Relaxed structures: amorphous SiO2/HfO2 with an oxide layer of 50% Be and 50% Ta

Each slab has the added oxide between SiO2 below and HfO2 above. Learned potentials melted, quenched and relaxed it. DFT then relaxed only its middle, for up to 12 steps.

A slab (Be4Hf24O110Si24Ta4), relaxed in r2SCAN:
166
Lattice="10.5 0 0 0 10.5 0 0 0 29" pbc="T T F"
O 0.84 8.941 5.393
O 9.098 7.178 5.635
O 5.346 7.885 5.712
O 3.725 9.862 5.656
O 6.382 10.398 5.846
O 8.989 4.465 5.897
O 1.665 0.791 5.96
O 8.192 1.866 6.052
O 2.261 3.598 6.124
O 4.191 5.452 6.088
O 6.791 5.821 6.112
Si 2.143 9.735 6.097
Si 9.937 8.491 6.172
Si 5.168 9.394 6.279
O 8.937 9.77 6.261
Si 8.383 5.905 6.382
Si 5.375 6.476 6.51
Si 7.77 0.373 6.56
Si 1.586 2.216 6.722
Si 9.028 3.075 6.749
O 0.037 2.566 6.928
Si 2.922 4.879 6.916
O 1.899 6.135 7.155
O 2.336 8.826 7.458
O 10.449 7.977 7.626
Si 1.474 7.513 7.935
O 5.347 9.317 7.908
O 8.534 5.994 8.007
O 2.355 1.893 8.108
O 5.153 6.781 8.107
O 7.542 0.557 8.156
O 8.458 3.424 8.247
O 3.437 4.273 8.347
Si 5.214 8.133 9.023
Si 8.52 4.809 9.117
Si 2.932 2.97 9.162
O 1.747 7.168 9.475
Si 7.623 0.492 9.777
O 9.992 4.929 9.805
O 6.564 8.054 9.875
O 1.893 9.717 9.959
O 4.092 2.405 10.104
O 4.055 8.238 10.123
O 1.724 3.514 10.158
O 7.398 4.815 10.261
O 8.458 9.662 10.291
Si 2.45 8.321 10.376
O 6.138 0.443 10.46
O 8.347 1.759 10.508
Be 1.601 0.315 10.889
Si 0.508 4.294 10.883
O 0.258 0.886 11.02
Si 7.677 8.417 10.957
O 8.451 7.006 11.312
Hf 4.858 1.391 11.567
Si 9.597 1.767 11.555
Si 7.495 5.711 11.601
O 10.114 3.286 11.794
O 6 6.282 11.831
O 2.831 0.633 11.858
O 0.973 5.454 11.934
O 2.131 7.907 11.924
O 3.494 5.698 12.339
O 7.141 8.863 12.438
Si 2.057 6.435 12.584
O 5.974 2.657 12.709
O 7.874 4.779 12.891
Si 4.887 6.179 12.953
O 8.987 1.326 13.054
Be 7.313 3.311 13.181
O 4.719 0.157 13.348
O 0.821 0.317 13.609
O 3.453 2.46 13.628
O 4.684 7.635 13.696
Ta 2.628 0.753 13.763
Si 7.748 8.644 13.932
O 9.207 9.313 14.017
Si 9.768 0.344 14.123
O 5.371 5.159 14.096
O 1.949 6.671 14.197
O 7.693 7.088 14.411
Hf 5.062 3.15 14.605
Ta 4.846 9.237 14.6
O 7.201 3.371 14.744
O 6.713 9.46 14.896
O 3.025 9.837 14.976
Ta 7.46 5.276 15.1
O 9.82 0.788 15.656
O 1.802 1.726 15.666
O 3.382 4.058 15.742
O 0.931 4.419 15.701
O 5.114 1.768 16.022
Hf 2.337 5.946 15.953
Si 2.005 3.245 16.122
O 8.947 5.227 16.202
Be 0.611 0.856 16.424
O 6.173 5.251 16.427
O 4.718 8.722 16.488
O 3.64 6.248 17.455
O 1.103 6.458 17.507
Hf 10.304 4.81 17.637
O 1.734 3.46 17.72
O 0.842 0.451 17.905
Hf 5.486 1.623 17.942
O 6.798 3.233 17.934
O 6.542 10.264 17.919
Hf 5.242 5.03 18.235
O 6.113 7.081 18.226
O 9.825 2.999 18.276
Ta 5.187 8.83 18.267
O 4.269 3.144 18.532
O 4.029 0.24 18.586
Be 0.019 1.602 18.837
O 8.865 5.303 19.003
Hf 2.323 6.761 19.234
O 3.558 8.424 19.165
O 8.789 8.497 19.16
Hf 2.17 10.243 19.32
Hf 8.054 3.17 19.411
Hf 2.574 3.558 19.535
Hf 7.712 6.888 19.47
Hf 7.877 10.221 19.494
O 9.131 1.242 19.58
O 3.68 5.28 19.718
O 1.128 5.051 19.808
O 6.561 1.576 19.887
O 1.376 1.684 19.915
O 6.466 5.056 19.887
O 1.216 8.543 19.874
O 6.334 8.742 19.986
O 7.623 3.348 21.543
O 2.376 6.843 21.549
O 7.626 6.834 21.542
O 7.62 10.336 21.542
O 2.374 3.337 21.551
O 2.372 10.339 21.55
O 5.096 3.341 21.737
O 10.349 3.341 21.737
O 5.099 6.84 21.735
O 10.351 6.842 21.742
O 5.095 10.341 21.738
O 10.346 10.341 21.736
Hf 0.966 1.591 22.033
Hf 6.212 1.591 22.026
Hf 0.968 5.091 22.033
Hf 6.219 5.091 22.028
Hf 0.968 8.592 22.035
Hf 6.215 8.591 22.025
Hf 3.634 3.339 23.133
Hf 8.881 3.34 23.127
Hf 3.636 6.839 23.131
Hf 8.881 6.838 23.129
Hf 3.631 10.339 23.134
Hf 8.879 10.339 23.126
O 2.34 1.589 23.505
O 7.589 1.592 23.491
O 2.345 5.092 23.503
O 7.592 5.093 23.504
O 2.342 8.592 23.506
O 7.59 8.588 23.494
O 4.782 1.59 23.558
O 10.029 1.59 23.555
O 4.787 5.09 23.555
O 10.034 5.089 23.557
O 4.785 8.589 23.554
O 10.031 8.592 23.558

A slab (Be4Hf24O110Si24Ta4), relaxed in r2SCAN:
166
Lattice="10.5 0 0 0 10.5 0 0 0 29" pbc="T T F"
O 9.739 0.756 5.378
O 1.187 9.284 5.507
O 9.006 8.667 5.705
O 8.738 3.546 5.804
O 8.251 6.157 5.789
Si 10.173 9.781 5.964
O 3.973 8.956 6.106
O 6.047 0.08 6.222
O 2.245 6.961 6.164
Si 9.345 2.083 6.288
O 5.645 2.652 6.314
O 3.972 4.904 6.313
O 6.487 8.022 6.375
Si 2.411 8.58 6.379
Si 8.047 7.609 6.502
Si 8.325 4.835 6.726
O 3.032 2.526 6.832
Si 5.438 9.182 6.782
Si 4.377 3.445 6.945
Si 6.451 1.424 7.026
O 0.265 2.458 6.954
O 8.058 1.578 7.148
Si 2.793 5.747 7.092
Si 1.647 2.975 7.586
O 1.712 4.614 7.564
O 6.914 4.845 7.573
O 10.213 9.863 7.585
O 9.506 5.06 7.838
O 2.159 9.079 7.915
O 8.411 7.379 8.111
O 3.34 6.514 8.405
O 5.422 9.258 8.425
O 4.755 3.789 8.506
O 0.404 7.352 8.508
Si 0.667 8.96 8.528
O 5.941 1.275 8.559
Si 9.608 6.411 8.737
O 1.731 2.239 9.016
Si 6.05 4.673 8.954
O 5.638 6.174 9.458
Si 5.706 10.459 9.496
Si 4.128 6.703 9.817
O 9.829 3.288 9.942
O 7.182 4.054 9.97
O 0.361 9.379 9.988
O 9.241 5.823 10.239
Si 0.772 2.608 10.305
O 4.335 0.141 10.368
O 7.039 10.114 10.397
Si 8.697 4.29 10.545
O 3.803 8.14 10.542
O 0.416 1.273 11.092
O 3.83 5.698 11.078
O 1.589 3.591 11.278
Si 0.45 10.207 11.335
Si 3.569 9.574 11.35
O 1.994 9.807 11.777
Si 7.873 10.291 11.819
O 9.465 9.855 11.968
O 7.836 1.378 12.099
O 8.456 3.875 12.153
O 5.729 3.02 12.445
Si 7.267 2.767 12.657
O 4.362 9.708 12.748
Si 1.811 3.532 12.888
Ta 4.178 6.012 12.915
O 7.052 9.447 12.92
O 3.299 4.137 13.195
O 5.356 7.465 13.183
O 0.65 4.576 13.503
O 2.647 6.883 13.535
O 1.65 2.116 13.569
Be 4.751 3.453 13.62
Si 5.608 9.053 13.557
O 5.339 5.019 14.015
O 8.04 5.536 14.234
O 7.557 2.819 14.309
Ta 9.543 4.27 14.465
O 10.365 6.939 14.685
O 4.873 2.426 14.925
Be 1.179 2.321 15.018
Be 6.565 5.452 14.963
O 10.116 2.649 15.071
Ta 1.662 7.153 15.131
O 5.6 9.477 15.102
Si 6.396 2.627 15.513
O 8.885 8.943 15.64
Ta 8.565 7.075 15.654
O 2.267 8.791 15.71
O 6.734 6.807 15.807
O 2.291 2.738 16.015
O 6.365 4.174 16.094
O 2.176 5.725 16.144
Be 3.732 2.107 16.173
O 9.464 5.029 16.218
O 6.713 1.447 16.566
O 3.82 0.65 17.04
Hf 5.694 10.062 17.012
O 0.623 0.287 17.44
O 4.183 3.051 17.518
O 8.927 7.175 17.518
Hf 9.434 9.508 17.514
Hf 2.28 4.159 17.557
O 0.655 8.295 17.588
O 0.43 3.1 17.723
O 4.261 8.669 17.692
Hf 2.325 9.589 17.662
O 7.347 9.193 17.837
Hf 5.676 4.417 18.026
O 7.633 3.616 18.139
Hf 9.499 4.483 18.265
O 3.821 5.459 18.338
O 0.917 5.43 18.473
O 9.056 0.728 18.725
O 6.188 6.188 18.708
O 5.798 0.726 18.946
Hf 0.523 1.647 19.051
Hf 3.998 1.705 19.127
Hf 4.279 7.271 19.135
Hf 7.49 1.887 19.159
Hf 0.376 7.143 19.216
Hf 7.603 7.523 19.166
O 2.368 0.48 19.275
O 2.357 3.08 19.491
O 2.359 8.128 19.494
O 9.142 5.955 19.59
O 9.39 8.623 19.607
O 9.42 3.024 19.737
O 5.672 3.201 19.666
O 5.838 8.406 19.776
O 0.558 1.976 21.291
O 4.083 1.977 21.294
O 7.571 1.974 21.297
O 0.573 7.227 21.289
O 4.093 7.229 21.287
O 7.583 7.226 21.292
O 0.575 4.502 21.489
O 4.081 4.503 21.49
O 7.577 4.505 21.495
O 0.574 9.755 21.482
O 4.079 9.756 21.48
O 7.577 9.756 21.489
Hf 2.326 3.396 21.774
Hf 5.829 3.391 21.783
Hf 9.323 3.39 21.78
Hf 2.327 8.645 21.767
Hf 5.829 8.641 21.771
Hf 9.325 8.641 21.773
Hf 0.57 0.728 22.874
Hf 4.075 0.727 22.875
Hf 7.573 0.728 22.882
Hf 0.579 5.979 22.875
Hf 4.084 5.982 22.875
Hf 7.581 5.981 22.882
O 2.317 2.026 23.241
O 2.334 7.279 23.238
O 5.834 7.278 23.25
O 5.823 2.024 23.26
O 9.316 2.025 23.258
O 2.33 4.84 23.298
O 5.828 4.836 23.306
O 9.332 4.834 23.304
O 9.33 7.277 23.252
O 2.324 10.087 23.292
O 5.821 10.081 23.298
O 9.326 10.082 23.3

A slab (Be4Hf24O110Si24Ta4), relaxed in r2SCAN:
166
Lattice="10.5 0 0 0 10.5 0 0 0 28" pbc="T T F"
O 8.508 2.124 5.084
O 2.84 7.321 5.134
O 8 7.351 5.095
O 0.157 7.94 5.052
O 0.565 1.267 5.239
O 2.162 9.77 5.248
O 5.884 2.443 5.324
O 5.411 6.386 5.299
O 9.048 9.944 5.45
O 3.276 1.653 5.455
O 7.429 4.682 5.452
Si 1.643 8.293 5.631
Si 9.534 1 5.717
Si 9.2 8.319 5.701
Si 7.337 3.072 5.758
Si 6.974 6.236 5.771
Si 1.981 0.748 5.864
Si 3.934 6.487 5.994
O 3.195 5.057 6.219
Si 4.66 1.943 6.274
O 4.979 0.571 7.089
O 1.437 8.235 7.228
O 9.583 1.3 7.321
O 9.196 7.953 7.304
O 7.467 2.858 7.366
O 4.41 3.12 7.363
O 7.012 6.582 7.372
O 4.149 7.168 7.435
O 1.915 0.639 7.509
Si 3.121 4.091 7.506
O 1.792 3.168 7.638
O 7.395 0.229 7.936
Si 8.22 1.629 8.124
Si 5.835 0.018 8.342
Si 8.152 7.243 8.332
Si 1.863 1.843 8.601
O 5.474 8.976 8.684
O 3.264 4.925 8.845
Si 1.589 7.998 8.8
O 0.975 6.505 8.935
Si 4.52 7.696 8.892
O 10.253 4.019 9.239
O 8.925 6.09 9.191
O 3.067 8.112 9.467
O 5.546 1.011 9.561
O 0.588 1.733 9.617
O 8.498 2.016 9.633
Si 10.38 5.572 9.639
O 7.846 8.236 9.64
O 0.806 9.145 9.621
O 3.025 1.84 9.776
O 5.128 6.472 9.798
Be 4.828 2.243 9.941
Si 9.866 2.713 10.1
Si 4.3 5.073 10.089
O 5.081 3.704 10.298
O 0.465 5.477 11.172
Si 8.157 8.632 11.213
Si 0.652 9.497 11.194
O 3.259 5.383 11.299
Si 2.392 1.702 11.359
O 9.552 9.478 11.39
O 1.413 0.408 11.613
O 9.542 3.013 11.647
O 1.804 3.205 11.687
Si 1.825 4.849 11.806
O 7.072 9.67 11.822
O 3.782 1.426 12.129
O 1.271 8.31 12.121
O 8.202 7.307 12.2
O 7.47 1.628 12.831
Si 7.239 0.032 13.221
Ta 8.543 3.22 13.279
O 1.844 5.574 13.293
O 7.797 4.999 13.436
Si 7.671 6.667 13.621
O 6.137 7.194 13.895
Ta 1.727 7.632 13.859
O 5.698 10.373 13.915
O 10.314 3.625 14.022
Ta 4.185 1.457 14.051
O 3.368 8.404 14.056
O 2.919 2.891 14.22
O 8.306 9.839 14.2
O 0.368 8.518 14.792
O 8.469 7.228 14.942
O 5.399 2.41 15.027
O 8.482 2.358 14.98
Hf 5.241 8.536 14.972
Be 9.164 8.787 14.998
Hf 2.341 4.575 15.111
O 3.428 0.412 15.345
O 1.78 6.551 15.509
O 0.74 1.105 15.604
Ta 10.232 2.648 15.706
O 4.311 7.257 16.279
O 1.004 3.988 16.367
O 3.893 4.553 16.397
Be 4.87 5.85 16.717
O 6.445 8.774 16.686
O 6.437 5.83 16.811
O 9.372 8.825 16.755
Hf 2.065 0.543 17.012
Hf 4.808 2.387 16.995
Hf 0.615 7.614 16.955
O 2.295 8.981 17.103
O 9.753 6.134 17.196
Hf 7.901 7.201 17.224
O 9.303 2.99 17.328
O 6.599 3.085 17.378
O 2.793 2.364 17.467
O 4.928 0.569 17.653
Be 7.908 2.328 17.987
O 1.914 6.235 18.107
Hf 3.456 7.582 18.051
O 0.545 0.657 18.222
O 7.89 0.728 18.305
Hf 2.739 4.343 18.469
O 4.499 5.844 18.455
Hf 6.275 9.886 18.477
Hf 9.649 4.596 18.593
Hf 6.322 4.704 18.618
Hf 9.594 9.935 18.596
O 7.952 5.904 18.837
O 0.447 8.404 18.869
O 7.884 8.572 18.948
O 4.551 3.389 18.985
O 0.926 3.724 19.099
O 4.695 8.661 19.09
O 8.016 3.414 19.195
O 2.716 4.611 20.709
O 6.213 4.618 20.706
O 9.715 4.612 20.704
O 2.717 9.859 20.708
O 6.215 9.867 20.704
O 9.712 9.863 20.705
O 2.714 2.082 20.901
O 6.214 2.09 20.899
O 9.715 2.085 20.901
O 2.714 7.332 20.902
O 6.214 7.34 20.905
O 9.715 7.335 20.895
Hf 0.966 3.199 21.19
Hf 4.463 3.203 21.19
Hf 7.965 3.203 21.187
Hf 0.965 8.448 21.187
Hf 4.463 8.451 21.192
Hf 7.965 8.453 21.188
Hf 2.714 0.613 22.292
Hf 6.214 0.617 22.289
Hf 9.713 0.614 22.29
Hf 2.714 5.862 22.294
Hf 6.214 5.866 22.293
Hf 9.714 5.865 22.288
O 0.964 1.76 22.719
O 4.463 1.762 22.716
O 7.963 1.764 22.714
O 0.964 4.569 22.662
O 4.465 4.57 22.665
O 7.965 4.571 22.661
O 0.961 7.011 22.716
O 4.462 7.012 22.72
O 7.967 7.013 22.715
O 0.963 9.819 22.659
O 4.465 9.82 22.665
O 7.964 9.821 22.663

A slab (Be4Hf24O110Si24Ta4), relaxed in r2SCAN:
166
Lattice="10.5 0 0 0 10.5 0 0 0 29" pbc="T T F"
O 2.934 7.616 5.229
O 2.021 5.082 5.382
O 2.283 10.496 5.597
O 10.009 3.853 5.747
O 4.697 5.555 5.787
Si 3.159 6.142 5.912
O 1.854 2.555 6.002
O 7.084 4.106 6.003
Si 2.674 8.983 6.11
Si 1.091 3.98 6.18
O 6.705 0.15 6.361
Si 2.622 1.268 6.58
O 4.266 1.364 6.568
Si 8.585 3.684 6.594
O 9.384 10.019 6.557
Si 6.032 5.204 6.677
O 4.204 9.258 6.688
O 8.49 2.088 6.937
O 6.965 6.523 6.93
O 1.292 8.655 6.942
Si 5.177 0.056 6.967
Si 8.154 0.487 7.088
O 9.471 7.399 7.16
Si 10.236 8.835 7.353
O 2.877 6.383 7.5
O 1.141 4.42 7.747
O 8.774 4.814 7.774
Si 8.352 6.4 7.793
O 2.164 1.002 8.14
O 5.543 4.683 8.15
O 5.476 10.496 8.53
Si 2.068 5.465 8.563
O 8.065 0.122 8.666
O 10.206 9.215 8.934
O 8.06 6.774 9.319
O 3.268 4.677 9.382
Si 4.866 4.782 9.623
Si 2.296 1.311 9.717
O 1.074 6.021 9.672
Si 9.048 10.024 9.766
Si 5.172 0.394 10.045
O 3.866 1.366 10.082
O 1.495 2.61 10.269
O 5.169 6.152 10.446
O 1.687 0.045 10.462
O 5.509 3.659 10.598
O 8.246 8.997 10.696
O 9.533 0.671 10.784
O 6.303 1.243 10.819
Si 8.364 7.396 10.768
O 1.757 8.063 10.859
O 5.016 9.536 10.903
Si 0.892 6.73 11.113
O 9.803 6.962 11.304
Si 1.708 9.452 11.618
Si 5.973 2.569 11.691
Si 1.042 2.975 11.793
O 7.258 6.978 11.829
Si 5.74 6.479 11.929
O 10.464 4.123 12.022
Si 10.004 0.49 12.332
Si 4.569 9.187 12.415
O 1.391 6.171 12.527
O 0.335 9.591 12.502
O 3.012 9.625 12.533
O 0.595 1.638 12.589
O 7.32 2.794 12.576
O 4.801 7.605 12.623
O 2.358 3.39 12.664
O 4.776 2.311 12.795
O 5.847 5.258 12.97
O 8.812 0.662 13.4
Si 3.566 2.994 13.629
O 5.237 9.986 13.653
Hf 0.194 5.197 13.781
Ta 8.136 2.292 14.232
O 9.464 3.435 14.339
O 3.969 4.35 14.36
O 9.235 6.362 14.435
O 3.12 1.953 14.878
Ta 5.729 4.926 14.877
O 2.287 9.617 14.969
O 6.734 3.388 15.074
Hf 4.12 0.002 15.228
O 1.42 6.653 15.154
O 6.579 6.66 15.368
O 1.149 4.235 15.5
Be 5.989 8.074 15.738
Ta 1.227 8.394 15.749
O 0.56 1.138 15.76
O 9.915 8.977 15.788
O 8.377 0.962 16.003
Hf 8.546 7.31 16.012
O 4.581 8.6 16.03
Be 7.084 0.007 16.123
O 5.748 0.828 16.149
O 7.224 8.967 16.053
Be 9.884 0.121 16.243
Ta 1.557 2.573 16.283
Be 1.159 5.679 16.453
O 4.917 4.862 16.555
O 10.142 6.173 17.019
O 3.568 0.202 17.346
O 8.295 3.549 17.385
O 1.868 8.376 17.483
O 2.887 2.913 17.73
O 2.18 5.763 17.659
O 10.007 0.133 17.84
O 0.294 2.905 17.757
Hf 8.66 1.72 18.042
O 7.789 6.705 18.007
Hf 3.891 8.737 17.972
Hf 4.947 1.619 18.057
Hf 4.134 5.149 18.29
O 4.954 6.955 18.253
Hf 8.934 5.071 18.352
O 6.869 1.143 18.593
O 5.283 3.523 18.846
O 5.454 9.356 18.998
Hf 1.426 3.338 19.377
Hf 1.364 6.833 19.361
Hf 6.547 7.573 19.507
O 0.218 8.36 19.485
O 0.038 5.053 19.662
Hf 0.398 10.335 19.668
O 2.72 4.849 19.806
O 3.034 8.033 19.797
O 4.54 1.2 19.935
O 1.796 1.43 19.857
O 9.517 1.471 19.905
O 7.881 4.372 20.004
O 7.723 9.049 20.039
O 5.093 5.518 20.703
Hf 6.066 10.39 20.713
Hf 6.029 3.633 20.766
O 7.525 6.713 21.121
O 6.89 1.867 21.24
O 5.49 8.229 21.364
O 1.963 10.037 21.363
O 1.598 3.393 21.488
O 1.817 6.653 21.503
O 9.974 10.012 21.487
Hf 3.174 1.401 21.625
Hf 8.813 5.081 21.743
O 9.859 6.871 21.741
Hf 8.78 1.258 21.777
O 4.222 3.219 21.778
Hf 3.117 5.014 21.802
Hf 3.405 8.438 21.812
O 9.469 3.177 21.982
O 4.401 10.361 22.05
Hf 8.476 8.38 22.148
O 7.473 10.174 22.146
O 6.904 4.593 22.522
Hf 6.03 6.457 22.601
O 4.035 6.604 22.863
Hf 0.781 10.11 23.076
Hf 0.605 3.225 23.182
Hf 0.72 6.763 23.202
O 1.993 1.442 23.288
O 2.074 8.489 23.442
O 9.989 1.26 23.47
O 1.986 4.868 23.511
O 10.01 5.051 23.523
O 7.306 7.584 23.553
O 10.047 8.521 23.627

A slab (Be4Hf24O110Si24Ta4), relaxed in r2SCAN:
166
Lattice="10.5 0 0 0 10.5 0 0 0 29" pbc="T T F"
O 0.076 7.246 5.337
O 2.615 6.814 5.513
O 3.907 4.44 5.918
O 7.717 6.801 5.867
O 5.443 2.107 6.004
O 1.752 9.341 5.979
O 6.523 4.466 6.055
Si 1.427 7.761 6.089
O 3.986 0.092 6.163
O 5.176 6.732 6.156
Si 3.738 6.014 6.346
Si 9.23 7.217 6.266
O 6.92 10.473 6.349
Si 5.208 3.607 6.481
O 9.103 8.836 6.452
Si 6.545 5.991 6.622
Si 5.449 0.635 6.683
Si 2.524 10.424 6.911
O 1.488 1.186 7.137
Si 8.323 10.082 7.12
O 9.348 0.839 7.322
O 9.539 5.99 7.311
O 10.342 3.313 7.351
O 1.266 7.563 7.706
Si 0.108 1.765 7.831
O 3.376 6.123 7.931
O 5.057 3.62 8.097
Si 10.142 4.735 8.131
O 5.37 0.556 8.303
O 6.45 5.825 8.273
O 2.964 9.984 8.43
O 7.96 9.428 8.546
O 1.083 5.178 8.742
Si 2.001 6.512 8.702
Si 5.653 4.68 9.161
Si 4.172 0.146 9.308
O 9.165 4.516 9.376
O 0.227 1.861 9.455
O 6.737 3.709 9.897
Si 8.264 8.639 9.934
O 9.784 8.045 10.043
O 3.663 1.45 10.136
O 1.927 7.347 10.082
O 4.738 5.393 10.243
O 7.208 7.426 10.332
O 4.771 9.582 10.414
Si 8.167 4.014 10.521
Si 10.412 2.344 10.99
Si 0.603 7.706 10.975
O 8.825 2.691 11.178
O 8.037 9.691 11.175
O 0.698 3.687 11.488
Si 4.061 1.969 11.65
O 7.97 5.195 11.609
O 4.668 3.424 11.739
O 2.739 5.309 11.651
Si 7.124 6.545 11.715
Si 4.338 5.02 11.85
O 0.32 6.342 11.843
O 0.245 1.104 11.94
O 0.897 8.957 11.937
Si 4.82 9.896 12.018
O 5.226 0.957 12.174
Si 1.253 5.043 12.181
O 5.619 6.18 12.357
O 2.736 1.741 12.547
Si 7.644 9.126 12.624
Ta 1.673 0.075 12.717
O 3.386 9.617 12.658
O 7.862 7.514 12.81
O 5.986 9.119 12.893
O 4.148 4.921 13.648
O 1.295 4.982 13.841
O 8.336 9.845 13.826
Be 5.097 6.106 14.004
O 8.141 3.858 14.137
Be 8.363 2.375 14.275
O 1.325 0.128 14.456
O 4.314 7.387 14.624
O 7.167 1.541 14.735
Be 0.446 6.022 14.685
O 9.6 1.642 14.889
O 6.481 6.106 14.974
Hf 2.988 4.077 15.083
O 9.429 6.048 15.123
O 4.313 2.549 15.182
Hf 6.024 8.251 15.219
O 1.157 7.111 15.51
O 1.456 2.965 15.64
Ta 7.875 4.933 15.582
Hf 8.448 10.432 15.694
Be 1.148 9.913 15.807
O 6.021 10.203 15.773
Ta 5.801 1.88 16.008
Si 0.026 2.371 16.023
O 10.177 9.412 15.973
O 7.861 8.449 16.227
Hf 3.001 7.619 16.298
O 6.628 3.515 16.448
O 9.54 3.628 16.479
O 2.383 9.392 16.493
O 3.464 5.274 16.592
Hf 9.807 7.537 16.657
O 5.068 8.136 16.984
O 0.179 1.239 17.19
O 8.193 5.88 17.443
O 7.514 0.672 17.524
O 4.827 1.079 17.592
O 0.41 5.925 17.684
Hf 6.065 9.668 17.941
O 2.777 7.2 18.313
Hf 9.816 4.346 18.365
O 10.276 8.285 18.474
O 3.523 3.322 18.65
Hf 3.776 5.357 18.682
O 7.117 8.333 18.926
O 8.248 3.368 19.003
O 0.649 3.135 19.063
Hf 0.611 1.244 19.195
Ta 4.247 1.775 19.342
Hf 7.463 6.503 19.28
Hf 0.939 6.955 19.297
Hf 7.551 1.661 19.399
O 5.668 5.649 19.508
O 5.767 0.142 19.732
O 2.498 0.666 19.691
O 9.31 0.586 19.809
O 5.801 2.676 19.776
O 9.403 5.779 19.831
O 2.223 5.352 19.87
O 0.592 6.784 21.442
O 4.075 6.784 21.444
O 7.585 6.778 21.44
O 0.588 1.536 21.462
O 4.079 1.536 21.461
O 7.585 1.532 21.459
O 7.586 4.249 21.645
O 0.59 9.508 21.644
O 4.085 9.509 21.644
O 7.587 9.504 21.638
O 0.587 4.254 21.654
O 4.087 4.255 21.654
Hf 2.337 0.127 21.942
Hf 5.837 0.122 21.936
Hf 9.338 0.121 21.937
Hf 2.336 5.372 21.933
Hf 5.837 5.366 21.928
Hf 9.337 5.365 21.928
Hf 0.587 2.784 23.049
Hf 4.086 2.785 23.048
Hf 7.587 2.783 23.045
Hf 0.589 8.031 23.029
Hf 4.085 8.033 23.03
Hf 7.587 8.03 23.024
O 2.336 1.489 23.424
O 5.837 1.486 23.414
O 9.336 1.484 23.417
O 2.335 6.739 23.407
O 5.835 6.737 23.395
O 9.338 6.734 23.396
O 2.337 3.934 23.467
O 5.84 3.931 23.467
O 9.333 3.93 23.466
O 2.337 9.181 23.461
O 5.839 9.177 23.456
O 9.335 9.175 23.454
